Relaxed point defects in AgSnCuCdSe4 (I-4)

Each is one defect in a periodic cell, named by the atoms that it adds and removes. Nearby atoms may have rearranged, and its site needn't be the most stable one. Unless it was free, the lattice is the bulk crystal's, which may come from another functional.

Se in place of one Cd atom (Ag6Cd5Cu6Se25Sn6, charge +2), loosely relaxed in r2SCAN:
48
Lattice="3.0057 -9.0171 -5.8055 3.0057 9.0171 -5.8055 9.0171 -3.0057 5.8055" pbc="T T T"
Cu 5.994 3.007 -8.678
Cu 5.872 -2.924 -8.626
Se 4.583 -4.468 -7.33
Se 7.372 -1.552 -7.311
Se 4.659 1.605 -7.25
Sn 5.993 -6.048 -5.858
Ag 9.014 -3.096 -5.891
Sn 5.99 -0.027 -5.777
Sn 11.995 0.016 -5.81
Ag 14.994 -2.954 -5.747
Ag 8.954 2.971 -5.734
Ag 3.073 3.092 -5.677
Se 10.42 -1.431 -4.352
Se 4.422 -7.346 -4.279
Se 7.594 -4.692 -4.35
Se 13.552 -4.613 -4.313
Se 4.435 -1.394 -4.273
Se 7.734 1.246 -4.161
Se 4.371 4.823 -4.185
Se 6.288 3.067 -3.116
Cd 6.001 -8.983 -2.914
Cu 8.992 -6.02 -2.907
Cd 6.017 -3.078 -2.924
Cu 2.968 0.003 -2.911
Cd 12.015 -2.969 -2.839
Cu 9.172 -0.128 -2.779
Se 7.68 4.556 -1.691
Se 4.348 1.381 -1.591
Se 10.345 -10.595 -1.5
Se 7.619 -7.404 -1.5
Se 4.351 -4.59 -1.477
Se 10.377 -4.609 -1.532
Se 7.633 -1.474 -1.524
Se 1.627 -1.356 -1.472
Se 10.461 1.432 -1.491
Ag 6.01 0.04 -0.075
Ag 11.991 -6.025 0.027
Sn 3.012 -2.963 0
Sn 9.013 -3.039 -0.032
Sn 9.032 2.929 0.018
Se 10.575 -7.681 1.531
Se 7.436 -4.373 1.512
Se 10.578 -1.659 1.467
Se 4.582 -1.581 1.492
Se 7.398 1.632 1.505
Cu 6.035 -2.936 2.845
Cd 9.073 -5.962 2.888
Cd 8.989 -0.05 2.86

Se in place of one Cd atom (Ag6Cd5Cu6Se25Sn6, charge +1, atomic moments summing to 0.8 μB), relaxed in r2SCAN:
48
Lattice="3.0057 -9.0171 -5.8055 3.0057 9.0171 -5.8055 9.0171 -3.0057 5.8055" pbc="T T T"
Ag 6.009 0.02 -11.56
Cd 8.986 0.008 -8.69
Cu 5.871 -2.976 -8.641
Cu 5.968 3.006 -8.649
Se 4.587 -4.455 -7.269
Se 7.344 -1.592 -7.319
Se 4.649 1.566 -7.241
Sn 5.988 -6.09 -5.824
Ag 8.968 -3.085 -5.837
Sn 6.031 -0.025 -5.751
Sn 12.007 0 -5.802
Ag 9.005 3.001 -5.802
Ag 3.054 3.057 -5.707
Se 7.56 -4.694 -4.306
Se 13.555 -4.671 -4.339
Se 10.464 -1.474 -4.344
Se 7.793 1.201 -4.283
Se 4.392 -7.361 -4.231
Se 4.422 -1.353 -4.247
Se 4.399 4.788 -4.205
Se 6.436 3.376 -3.432
Cu 9.003 -6.018 -2.904
Cd 6.002 -3.043 -2.918
Cd 12.048 -3.024 -2.852
Cd 12.012 3.011 -2.897
Cu 9.114 -0.184 -2.845
Cu 2.983 0.052 -2.845
Se 4.355 1.449 -1.553
Se 7.669 4.625 -1.64
Se 10.395 -10.579 -1.499
Se 7.65 -7.441 -1.519
Se 4.34 -4.576 -1.491
Se 10.377 -4.605 -1.515
Se 7.619 -1.465 -1.492
Se 1.604 -1.393 -1.514
Se 10.401 1.383 -1.504
Ag 5.939 0.044 -0.053
Sn 9.017 -3.029 -0.012
Sn 3.013 -2.941 -0.016
Sn 8.974 2.932 -0.026
Ag 11.986 -6.001 0.067
Se 7.438 -4.374 1.511
Se 10.583 -1.658 1.503
Se 4.581 -1.604 1.525
Se 7.392 1.627 1.51
Se 10.56 -7.678 1.552
Cu 6.072 -2.94 2.878
Cd 9.022 0 2.88

Ag in place of one Se atom (Ag7Cd6Cu6Se23Sn6, charge +1), loosely relaxed in r2SCAN:
48
Lattice="3.0057 -9.0171 -5.8055 3.0057 9.0171 -5.8055 9.0171 -3.0057 5.8055" pbc="T T T"
Cu 6.075 -3.081 -8.644
Cu 5.621 3.439 -8.367
Se 4.739 1.459 -7.499
Se 7.393 -1.54 -7.366
Se 4.737 -4.529 -7.264
Ag 3.136 -2.952 -5.925
Ag 8.993 -3.038 -5.856
Ag 3.131 2.944 -5.925
Sn 6.075 0.015 -5.778
Ag 9.064 2.985 -5.761
Sn 6.025 6.028 -5.752
Sn 5.822 -6.258 -5.616
Se 7.525 -4.701 -4.387
Se 10.424 -1.354 -4.333
Se 4.463 -1.336 -4.305
Se 4.442 4.609 -4.304
Se 13.624 -4.729 -4.227
Se 7.583 1.412 -4.249
Ag 3.92 -7.402 -3.975
Cu 8.984 -5.982 -3
Cd 11.931 -3.073 -2.993
Cd 6.069 -3.018 -2.968
Cd 6.064 -9.017 -2.899
Cu 3.055 0.035 -2.913
Cu 9.022 0.014 -2.917
Cd 5.968 3.012 -2.789
Se 7.672 -7.41 -1.552
Se 10.433 1.414 -1.552
Se 10.44 -10.531 -1.542
Se 10.368 -4.621 -1.544
Se 4.418 -4.539 -1.474
Se 1.702 -1.395 -1.501
Se 7.682 -1.441 -1.548
Se 7.712 4.58 -1.511
Se 4.337 1.423 -1.444
Ag 11.819 5.808 -0.153
Sn 9.008 -9.015 -0.018
Sn 9.069 -2.991 -0.034
Ag 6.064 0.002 -0.042
Sn 9.053 2.963 -0.025
Se 10.619 -7.559 1.422
Se 7.474 -4.326 1.498
Se 4.621 -1.622 1.527
Se 10.675 -1.631 1.456
Se 7.468 1.641 1.502
Cd 9.125 0.048 2.848
Cd 9.034 -5.956 2.906
Cu 6.062 -2.988 2.917

Ag in place of one Se atom (Ag7Cd6Cu6Se23Sn6, charge -1), loosely relaxed in r2SCAN:
48
Lattice="3.0057 -9.0171 -5.8055 3.0057 9.0171 -5.8055 9.0171 -3.0057 5.8055" pbc="T T T"
Cd 8.687 0.075 -8.902
Cu 6.071 -2.89 -8.781
Cu 5.631 3.276 -8.337
Se 4.743 -4.372 -7.455
Se 4.62 1.461 -7.265
Se 7.41 -1.633 -7.239
Ag 3.164 -3.022 -5.903
Ag 9.092 -3.055 -5.798
Sn 12.008 -0.014 -5.824
Ag 3.033 2.989 -5.794
Sn 5.803 -6.094 -5.709
Sn 6.094 -0.042 -5.746
Se 7.625 -4.65 -4.353
Se 13.578 -4.616 -4.33
Se 4.466 -1.382 -4.268
Se 10.446 -1.384 -4.264
Se 4.448 4.681 -4.305
Ag 3.845 -7.339 -4.187
Se 7.62 1.392 -4.243
Cd 6.106 -3.046 -2.95
Cu 8.968 -6.008 -2.923
Cd 11.967 -3.07 -2.91
Cu 9.046 -0.006 -2.873
Cu 3.125 0.068 -2.917
Cd 6.012 3.057 -2.854
Se 7.632 -7.562 -1.65
Se 1.782 -1.43 -1.564
Se 10.497 -10.544 -1.519
Se 4.426 -4.598 -1.482
Se 10.372 -4.647 -1.488
Se 7.669 -1.432 -1.483
Se 10.446 1.433 -1.537
Se 4.401 1.503 -1.504
Se 7.743 4.602 -1.545
Ag 11.993 5.806 -0.174
Ag 6.118 -6.13 -0.045
Sn 3.072 -2.997 0.038
Sn 9.061 -3.014 0.004
Ag 5.926 -0.05 -0.022
Sn 9.016 2.968 -0.007
Se 10.684 -7.633 1.459
Se 7.465 -4.388 1.5
Se 10.611 -1.647 1.533
Se 7.392 1.626 1.477
Se 4.545 -1.617 1.609
Cd 9.09 -5.992 2.89
Cu 6.116 -2.95 2.902
Cd 9.075 0.115 2.862

Ag in place of one Se atom (Ag7Cd6Cu6Se23Sn6, charge -3), relaxed in r2SCAN:
48
Lattice="3.0057 -9.0171 -5.8055 3.0057 9.0171 -5.8055 9.0171 -3.0057 5.8055" pbc="T T T"
Cd 8.596 -0.321 -9.031
Cu 5.982 -2.832 -8.855
Cu 5.423 3.234 -8.317
Se 4.644 -4.355 -7.556
Se 4.443 1.46 -7.162
Se 7.319 -1.758 -7.133
Sn 5.738 -6.174 -5.904
Ag 3.066 -3.088 -5.887
Ag 9.222 -3.037 -5.752
Sn 6.016 -0.057 -5.753
Ag 9.146 2.843 -5.79
Ag 2.999 3.226 -5.707
Ag 3.736 -8.655 -5.295
Se 7.663 -4.788 -4.557
Se 13.728 -4.418 -4.479
Se 4.423 -1.448 -4.259
Se 4.524 4.831 -4.343
Se 10.511 -1.328 -4.242
Se 7.553 1.37 -4.249
Ag 4.58 -6.909 -3.484
Cd 6.114 -3.234 -3.117
Cu 8.86 -6.162 -2.963
Cd 11.996 -3.139 -2.957
Cu 2.985 0.002 -2.965
Cu 8.99 -0.014 -2.877
Cd 5.961 3.138 -2.931
Se 4.581 -4.992 -1.797
Se 7.507 -7.669 -1.66
Se 10.301 -4.704 -1.587
Se 7.583 -1.516 -1.6
Se 4.404 1.452 -1.648
Se 7.766 4.579 -1.574
Se 1.46 -1.162 -1.516
Se 10.359 1.471 -1.545
Se 10.712 -10.669 -1.256
Sn 3.215 -2.908 -0.26
Sn 9.041 -9.021 -0.087
Sn 9.016 -3.033 -0.083
Ag 5.838 -0.108 -0.051
Sn 9.03 3.024 0.073
Se 7.377 -4.314 1.447
Se 10.576 -1.629 1.403
Se 7.374 1.543 1.447
Se 10.51 -7.546 1.54
Se 4.67 -1.67 1.704
Cd 8.984 -0.008 2.877
Cd 8.959 -5.838 2.965
Cu 6.243 -2.898 3.093

Ag in place of one Se atom (Ag7Cd6Cu6Se23Sn6, charge -2, atomic moments summing to 0.7 μB), loosely relaxed in r2SCAN:
48
Lattice="3.0057 -9.0171 -5.8055 3.0057 9.0171 -5.8055 9.0171 -3.0057 5.8055" pbc="T T T"
Cd 8.592 -0.272 -9.131
Cu 5.967 -2.816 -8.809
Cu 5.367 3.275 -8.362
Se 4.677 -4.368 -7.514
Se 7.351 -1.69 -7.173
Se 4.467 1.469 -7.21
Ag 3.11 -3.033 -5.907
Sn 5.828 -6.046 -5.785
Ag 9.226 -2.979 -5.802
Sn 6.039 -0.021 -5.771
Ag 2.971 3.112 -5.713
Ag 3.642 -8.766 -5.331
Se 7.759 -4.688 -4.477
Se 13.673 -4.471 -4.464
Se 4.441 -1.393 -4.27
Se 10.499 -1.3 -4.252
Se 7.578 1.407 -4.267
Se 4.417 4.721 -4.239
Ag 4.451 -6.887 -3.579
Cd 6.145 -3.13 -3.109
Cd 11.973 -3.117 -2.977
Cu 8.924 -6.139 -2.942
Cu 2.999 -0.022 -2.895
Cu 8.993 0.016 -2.877
Cd 5.97 3.074 -2.852
Se 4.509 -4.873 -1.856
Se 7.561 -7.687 -1.715
Se 10.331 -4.674 -1.565
Se 7.616 -1.471 -1.56
Se 4.361 1.461 -1.55
Se 7.768 4.571 -1.566
Se 1.598 -1.343 -1.469
Se 10.392 1.459 -1.537
Se 10.645 -10.655 -1.292
Sn 9.019 -9.021 -0.087
Ag 6.094 -6.167 -0.118
Sn 3.119 -3.108 -0.102
Sn 9.022 -3.035 -0.064
Ag 5.867 -0.088 -0.027
Sn 9.034 2.998 0.049
Se 7.376 -4.363 1.423
Se 10.523 -7.535 1.456
Se 10.571 -1.68 1.478
Se 7.406 1.554 1.46
Se 4.634 -1.727 1.617
Cd 8.978 -5.868 2.934
Cd 9.007 -0.002 2.897
Cu 6.226 -2.927 3.029

Ag in place of one Cd atom (Ag7Cd5Cu6Se24Sn6, charge -1), relaxed in r2SCAN:
48
Lattice="3.0057 -9.0171 -5.8055 3.0057 9.0171 -5.8055 9.0171 -3.0057 5.8055" pbc="T T T"
Ag 6.014 -0.004 -11.6
Cu 6.016 -3.005 -8.721
Cd 9.015 -0.016 -8.711
Cu 6.004 3.006 -8.696
Se 4.661 -4.44 -7.315
Se 7.372 -1.582 -7.321
Se 4.653 1.571 -7.303
Sn 6.03 -6.06 -5.83
Ag 3.019 -3.003 -5.804
Ag 9.037 -3.024 -5.812
Sn 6.061 0.02 -5.786
Ag 3.016 3.036 -5.777
Ag 8.998 2.974 -5.783
Sn 5.969 5.986 -5.782
Se 4.432 -7.371 -4.277
Se 7.571 -4.658 -4.297
Se 13.593 -4.653 -4.285
Se 4.443 -1.35 -4.301
Se 10.458 -1.364 -4.288
Se 7.584 1.361 -4.263
Se 4.439 4.648 -4.263
Cu 9.013 -6.008 -2.91
Cd 6 -3.008 -2.908
Cd 12.042 -3.001 -2.898
Cu 3.001 -0.005 -2.9
Cu 9.01 -0.002 -2.914
Ag 6.023 3.006 -2.892
Cd 12.006 2.999 -2.888
Cu 9.018 6.011 -2.892
Se 4.36 1.432 -1.552
Se 10.393 -10.579 -1.527
Se 7.659 -7.448 -1.521
Se 4.361 -4.576 -1.509
Se 10.38 -4.578 -1.523
Se 1.637 -1.439 -1.523
Se 7.653 -1.432 -1.52
Se 10.364 1.429 -1.509
Se 7.655 4.585 -1.539
Sn 9.024 -9.022 -0.003
Sn 9.01 -3.01 -0.003
Ag 5.972 0.02 -0.016
Sn 8.994 3.047 -0.031
Se 10.591 -7.652 1.518
Se 7.436 -4.37 1.512
Se 4.577 -1.653 1.505
Se 10.591 -1.651 1.509
Se 7.442 1.652 1.501
Cd 9.03 0.022 2.89

Ag in place of one Sn atom (Ag7Cd6Cu6Se24Sn5, charge -3), loosely relaxed in r2SCAN:
48
Lattice="3.0057 -9.0171 -5.8055 3.0057 9.0171 -5.8055 9.0171 -3.0057 5.8055" pbc="T T T"
Ag 5.958 0.033 -11.507
Cu 6.096 -3.035 -8.712
Cd 8.949 -0.105 -8.686
Se 7.37 -1.593 -7.373
Se 4.674 1.594 -7.402
Se 4.661 -4.43 -7.335
Ag 8.911 -2.981 -5.859
Sn 6.018 -6.023 -5.807
Ag 3.07 -2.909 -5.803
Ag 6.004 0 -5.78
Sn 11.961 0.004 -5.812
Ag 3.115 2.894 -5.84
Sn 6.028 5.949 -5.801
Ag 8.995 2.942 -5.731
Se 4.432 -7.319 -4.254
Se 7.563 -4.642 -4.271
Se 10.383 -1.355 -4.318
Se 4.474 4.583 -4.29
Se 13.587 -4.68 -4.215
Se 4.376 -1.351 -4.233
Se 7.64 1.341 -4.246
Cd 5.9 -2.947 -2.959
Cd 6.134 2.935 -2.965
Cu 9.012 -6.01 -2.912
Cu 2.901 -5.937 -2.939
Cd 12.057 -2.877 -2.879
Cu 9.04 0.062 -2.859
Cd 12.022 2.973 -2.872
Cu 9.013 6.01 -2.906
Cu 2.965 -0.083 -2.838
Se 7.631 -7.462 -1.574
Se 10.382 -4.552 -1.56
Se 4.344 1.445 -1.558
Se 10.377 -10.575 -1.518
Se 4.376 -4.624 -1.518
Se 7.688 -1.456 -1.55
Se 7.65 4.605 -1.486
Se 1.578 -1.456 -1.41
Se 10.428 1.414 -1.426
Ag 6.038 0.022 -0.082
Sn 9.031 -3.008 0
Sn 9.047 3.042 -0.002
Se 10.565 -7.582 1.409
Se 7.455 -4.384 1.523
Se 10.599 -1.659 1.545
Se 4.618 -1.642 1.453
Se 7.447 1.65 1.491
Cd 9.033 0.015 2.894

Ag in place of one Sn atom (Ag7Cd6Cu6Se24Sn5, charge -2, atomic moments summing to 0.8 μB), loosely relaxed in r2SCAN:
48
Lattice="3.0057 -9.0171 -5.8055 3.0057 9.0171 -5.8055 9.0171 -3.0057 5.8055" pbc="T T T"
Cu 6.104 -3.045 -8.74
Cd 8.956 -0.075 -8.697
Cu 5.915 3.058 -8.746
Se 7.334 -1.573 -7.394
Se 4.699 1.578 -7.395
Se 4.663 -4.424 -7.336
Ag 8.908 -2.95 -5.875
Sn 6.028 -6.006 -5.812
Ag 3.07 -2.918 -5.799
Ag 6.015 -0.002 -5.786
Sn 11.97 0.006 -5.815
Ag 3.1 2.891 -5.848
Sn 6.026 5.966 -5.795
Ag 14.975 -2.969 -5.709
Ag 8.991 2.95 -5.746
Se 4.441 -7.315 -4.273
Se 7.569 -4.621 -4.278
Se 10.394 -1.36 -4.308
Se 7.64 1.355 -4.253
Se 4.48 4.568 -4.293
Se 13.584 -4.684 -4.235
Se 4.384 -1.35 -4.241
Cu 9.006 -6.002 -2.918
Cd 5.9 -2.95 -2.943
Cd 12.056 -2.913 -2.871
Cu 9.039 0.056 -2.877
Cd 6.131 2.93 -2.929
Cd 12.026 2.987 -2.877
Cu 9.014 6.004 -2.902
Cu 2.969 -0.089 -2.842
Se 7.634 -7.452 -1.563
Se 10.374 -10.576 -1.514
Se 4.366 -4.617 -1.507
Se 10.379 -4.564 -1.545
Se 7.685 -1.454 -1.544
Se 4.34 1.439 -1.547
Se 7.645 4.613 -1.474
Se 1.579 -1.449 -1.411
Se 10.427 1.408 -1.443
Ag 6.03 0.009 -0.07
Sn 9.028 -3.008 0.004
Sn 9.031 3.025 0.004
Se 10.572 -7.597 1.429
Se 7.451 -4.38 1.522
Se 10.608 -1.663 1.543
Se 4.608 -1.642 1.478
Se 7.439 1.642 1.499
Cd 9.034 0.01 2.9

Cu in place of one Se atom (Ag6Cd6Cu7Se23Sn6, charge +1), relaxed in r2SCAN:
48
Lattice="3.0057 -9.0171 -5.8055 3.0057 9.0171 -5.8055 9.0171 -3.0057 5.8055" pbc="T T T"
Cu 6.07 -2.953 -8.82
Cu 5.722 3.222 -8.52
Cd 9.318 -0.42 -8.367
Se 4.763 -4.401 -7.424
Se 7.325 -1.602 -7.283
Se 4.629 1.516 -7.347
Ag 3.168 -2.914 -5.986
Ag 8.969 -3.122 -5.781
Sn 6.036 0.045 -5.753
Sn 11.937 0.025 -5.777
Ag 3.029 2.968 -5.78
Ag 9.015 2.988 -5.752
Sn 6.086 5.942 -5.772
Sn 5.619 -6.209 -5.685
Cu 3.112 -6.45 -5.238
Se 7.424 -4.777 -4.39
Se 13.636 -4.588 -4.332
Se 10.403 -1.385 -4.284
Se 4.447 -1.346 -4.296
Se 4.472 4.63 -4.283
Se 7.571 1.411 -4.208
Cu 8.952 -5.963 -2.997
Cd 6.061 -3.032 -2.985
Cd 11.98 -3.062 -2.914
Cu 3.073 0.034 -2.906
Cu 9.009 -0.004 -2.889
Cd 12.082 3.065 -2.778
Cd 5.945 3 -2.744
Se 7.637 -7.416 -1.557
Se 10.332 -4.613 -1.551
Se 10.473 -10.445 -1.481
Se 4.416 -4.616 -1.549
Se 7.647 -1.455 -1.531
Se 1.773 -1.422 -1.465
Se 10.424 1.415 -1.528
Se 7.708 4.616 -1.527
Se 4.257 1.474 -1.426
Ag 6.037 0.079 -0.108
Sn 9.044 -3.003 -0.018
Sn 9.057 3.022 -0.028
Se 10.68 -7.61 1.379
Se 7.517 -4.408 1.526
Se 4.722 -1.672 1.456
Se 10.598 -1.665 1.535
Se 7.431 1.699 1.458
Cd 9.104 0.151 2.797
Cu 6.123 -3.016 2.914
Ag 9.016 -3.036 5.675

Cu in place of one Se atom (Ag6Cd6Cu7Se23Sn6, charge -1), loosely relaxed in r2SCAN:
48
Lattice="3.0057 -9.0171 -5.8055 3.0057 9.0171 -5.8055 9.0171 -3.0057 5.8055" pbc="T T T"
Cd 8.318 -0.069 -9.258
Cu 6.05 -2.84 -8.825
Cu 5.618 3.214 -8.401
Se 4.737 -4.345 -7.511
Se 4.579 1.454 -7.264
Se 7.41 -1.63 -7.233
Ag 3.169 -2.997 -5.92
Ag 9.189 -3.001 -5.822
Sn 6.068 -0.048 -5.762
Ag 3.001 2.991 -5.759
Sn 5.82 -5.891 -5.649
Ag 3.406 -8.977 -5.538
Se 13.599 -4.578 -4.429
Se 7.74 -4.596 -4.343
Se 10.498 -1.323 -4.268
Se 7.586 1.401 -4.265
Se 4.447 4.673 -4.301
Cu 4.086 -6.954 -4.182
Se 4.462 -1.377 -4.239
Cd 11.978 -3.104 -2.951
Cd 6.131 -3.049 -2.961
Cu 8.928 -6.079 -2.867
Cu 9.003 0.005 -2.891
Cu 3.083 0.025 -2.844
Cd 5.948 3.004 -2.822
Se 7.59 -7.687 -1.716
Se 4.446 -4.68 -1.567
Se 7.734 4.551 -1.58
Se 10.354 -4.644 -1.506
Se 1.731 -1.474 -1.507
Se 7.646 -1.409 -1.467
Se 10.426 1.416 -1.538
Se 10.56 -10.664 -1.411
Se 4.291 1.535 -1.411
Sn 9.024 -9.048 -0.092
Ag 6.174 -6.185 -0.087
Sn 3.111 -3.082 -0.001
Sn 9.051 -3.01 0.001
Ag 5.874 -0.038 0.024
Sn 9.007 2.952 -0.007
Se 10.667 -7.654 1.417
Se 7.45 -4.404 1.477
Se 7.404 1.61 1.5
Se 4.498 -1.652 1.616
Se 10.599 -1.673 1.561
Cd 9.069 -6.006 2.893
Cu 6.126 -2.958 2.916
Cd 9.03 0.05 2.917

Cu in place of one Se atom (Ag6Cd6Cu7Se23Sn6, charge -3), loosely relaxed in r2SCAN:
48
Lattice="3.0057 -9.0171 -5.8055 3.0057 9.0171 -5.8055 9.0171 -3.0057 5.8055" pbc="T T T"
Cd 8.525 -0.146 -9.064
Cu 5.994 -2.824 -8.853
Cu 5.485 3.053 -8.461
Se 4.663 -4.34 -7.523
Se 7.332 -1.692 -7.179
Se 4.419 1.446 -7.148
Ag 3.086 -3.07 -5.861
Sn 5.77 -6.09 -5.807
Ag 9.228 -2.988 -5.821
Ag 9.13 2.845 -5.783
Sn 5.993 -0.067 -5.741
Ag 2.96 3.194 -5.666
Ag 3.681 -8.587 -5.307
Se 7.756 -4.733 -4.54
Se 13.692 -4.442 -4.484
Se 4.51 4.825 -4.35
Se 4.434 -1.455 -4.208
Se 10.498 -1.319 -4.247
Se 7.523 1.379 -4.245
Cu 4.575 -6.866 -3.693
Cd 6.112 -3.273 -3.091
Cd 11.986 -3.136 -2.954
Cu 8.919 -6.134 -2.943
Cu 2.988 -0.017 -2.89
Cu 8.947 -0.024 -2.878
Cd 5.914 3.133 -2.91
Se 4.679 -5.257 -2.033
Se 7.566 -7.646 -1.648
Se 7.561 -1.522 -1.573
Se 4.365 1.479 -1.58
Se 10.359 1.451 -1.554
Se 7.768 4.573 -1.599
Se 10.321 -4.684 -1.544
Se 1.525 -1.248 -1.426
Se 10.653 -10.639 -1.277
Sn 3.305 -3.018 -0.259
Sn 9.032 -9.011 -0.068
Sn 9.006 -3.027 -0.054
Ag 5.831 -0.098 -0.013
Sn 9.03 3.019 0.035
Se 7.405 1.561 1.446
Se 10.523 -7.58 1.535
Se 7.37 -4.322 1.472
Se 10.568 -1.659 1.469
Se 4.566 -1.604 1.718
Cd 9.004 0.021 2.903
Cd 8.993 -5.843 2.986
Cu 6.175 -2.849 3.033

Cu in place of one Se atom (Ag6Cd6Cu7Se23Sn6, charge -2, atomic moments summing to 0.7 μB), relaxed in r2SCAN:
48
Lattice="3.0057 -9.0171 -5.8055 3.0057 9.0171 -5.8055 9.0171 -3.0057 5.8055" pbc="T T T"
Cd 8.63 -0.114 -9.118
Cu 5.971 -2.888 -8.755
Cu 5.499 3.109 -8.484
Se 4.666 -4.42 -7.41
Se 7.342 -1.6 -7.25
Se 4.446 1.473 -7.207
Ag 3.065 -3.044 -5.854
Ag 9.179 -2.942 -5.866
Sn 5.858 -6.123 -5.773
Sn 5.992 -0.023 -5.75
Ag 9.113 2.86 -5.81
Ag 2.967 3.15 -5.685
Ag 3.64 -8.584 -5.331
Se 7.76 -4.709 -4.546
Se 13.67 -4.519 -4.402
Se 10.475 -1.309 -4.265
Se 4.45 4.76 -4.266
Se 4.432 -1.422 -4.231
Se 7.532 1.402 -4.246
Cu 4.563 -6.837 -3.718
Cd 6.124 -3.202 -3.111
Cu 8.927 -6.126 -2.967
Cd 11.957 -3.114 -2.964
Cu 2.949 -0.057 -2.869
Cu 8.96 0.002 -2.881
Cd 5.933 3.11 -2.865
Se 4.696 -5.202 -2.078
Se 7.563 -7.626 -1.677
Se 10.318 -4.678 -1.552
Se 7.58 -1.498 -1.574
Se 4.345 1.439 -1.562
Se 7.768 4.585 -1.569
Se 10.377 1.451 -1.544
Se 1.54 -1.304 -1.377
Se 10.635 -10.651 -1.274
Sn 3.221 -3.131 -0.193
Sn 9.011 -9.008 -0.077
Sn 9.003 -3.025 -0.059
Ag 5.871 -0.079 -0.006
Sn 9.049 3.012 0.022
Se 10.497 -7.556 1.51
Se 7.372 -4.333 1.457
Se 10.575 -1.68 1.476
Se 7.446 1.578 1.46
Se 4.577 -1.646 1.658
Cd 9.015 -0.014 2.906
Cd 8.987 -5.834 2.985
Cu 6.18 -2.865 3.014

Cu in place of one Sn atom (Ag6Cd6Cu7Se24Sn5, charge -3), loosely relaxed in r2SCAN:
48
Lattice="3.0057 -9.0171 -5.8055 3.0057 9.0171 -5.8055 9.0171 -3.0057 5.8055" pbc="T T T"
Ag 6.002 0.007 -11.538
Cu 6.093 -2.97 -8.658
Cu 5.896 3.016 -8.658
Cd 8.909 -0.112 -8.618
Se 4.663 -4.424 -7.315
Se 7.265 -1.491 -7.236
Se 4.775 1.494 -7.239
Ag 8.915 -2.951 -5.889
Ag 3.115 2.933 -5.89
Sn 6.021 -6.035 -5.798
Cu 6.011 -0.008 -5.805
Sn 11.986 0 -5.801
Sn 6.023 5.968 -5.801
Ag 3.077 -2.903 -5.734
Ag 8.942 2.911 -5.707
Se 4.514 -1.238 -4.381
Se 7.501 1.225 -4.387
Se 7.57 -4.637 -4.273
Se 10.43 -1.382 -4.298
Se 4.448 4.628 -4.274
Se 4.424 -7.329 -4.235
Se 13.594 -4.659 -4.22
Cd 5.887 -2.909 -3.012
Cu 8.974 0.052 -2.957
Cd 6.123 2.899 -3.026
Cu 9.01 -6.003 -2.894
Cu 3.036 -0.085 -2.941
Cd 12.02 2.972 -2.876
Cu 9.011 6 -2.902
Cd 12.116 -2.863 -2.808
Se 7.668 -1.446 -1.561
Se 4.35 1.434 -1.565
Se 10.386 -10.586 -1.516
Se 7.634 -7.462 -1.545
Se 4.384 -4.591 -1.528
Se 10.396 -4.554 -1.539
Se 1.629 -1.442 -1.48
Se 10.373 1.402 -1.491
Se 7.625 4.575 -1.513
Ag 6.029 0.016 -0.051
Sn 9.01 -3.006 -0.01
Sn 9.047 3.042 -0.003
Se 10.591 -7.62 1.461
Se 7.438 -4.401 1.514
Se 4.587 -1.63 1.495
Se 10.598 -1.65 1.516
Se 7.453 1.653 1.509
Cd 9.049 0.011 2.901

Cu in place of one Sn atom (Ag6Cd6Cu7Se24Sn5, charge -2, atomic moments summing to 0.8 μB), relaxed in r2SCAN:
48
Lattice="3.0057 -9.0171 -5.8055 3.0057 9.0171 -5.8055 9.0171 -3.0057 5.8055" pbc="T T T"
Ag 6.002 0.008 -11.546
Cu 6.093 -2.98 -8.683
Cu 5.908 2.999 -8.666
Cd 8.916 -0.08 -8.628
Se 4.664 -4.424 -7.317
Se 7.233 -1.475 -7.258
Se 4.795 1.479 -7.25
Ag 8.914 -2.932 -5.882
Ag 3.108 2.928 -5.878
Sn 6.029 -6.022 -5.805
Cu 6.011 -0.005 -5.801
Sn 11.995 0.001 -5.805
Sn 6.022 5.986 -5.796
Ag 3.071 -2.915 -5.742
Ag 8.95 2.924 -5.729
Se 4.509 -1.253 -4.379
Se 7.516 1.248 -4.384
Se 4.433 -7.326 -4.256
Se 7.57 -4.623 -4.278
Se 10.439 -1.379 -4.29
Se 4.457 4.619 -4.276
Se 13.588 -4.666 -4.245
Cd 5.889 -2.918 -2.99
Cu 8.977 0.043 -2.956
Cd 6.12 2.899 -2.993
Cu 9.006 -5.997 -2.901
Cu 3.036 -0.082 -2.941
Cd 12.024 2.985 -2.883
Cu 9.01 5.998 -2.9
Cd 12.108 -2.905 -2.811
Se 7.665 -1.448 -1.552
Se 4.349 1.43 -1.555
Se 10.385 -10.587 -1.515
Se 7.642 -7.455 -1.538
Se 4.373 -4.584 -1.517
Se 10.389 -4.564 -1.529
Se 1.631 -1.435 -1.483
Se 10.38 1.401 -1.498
Se 7.623 4.584 -1.502
Sn 9.009 -3.007 -0.009
Ag 6.023 0.007 -0.042
Sn 9.032 3.025 -0.001
Se 10.594 -7.634 1.477
Se 7.437 -4.391 1.512
Se 10.604 -1.655 1.51
Se 4.578 -1.626 1.516
Se 7.446 1.648 1.512
Cd 9.047 0.008 2.904
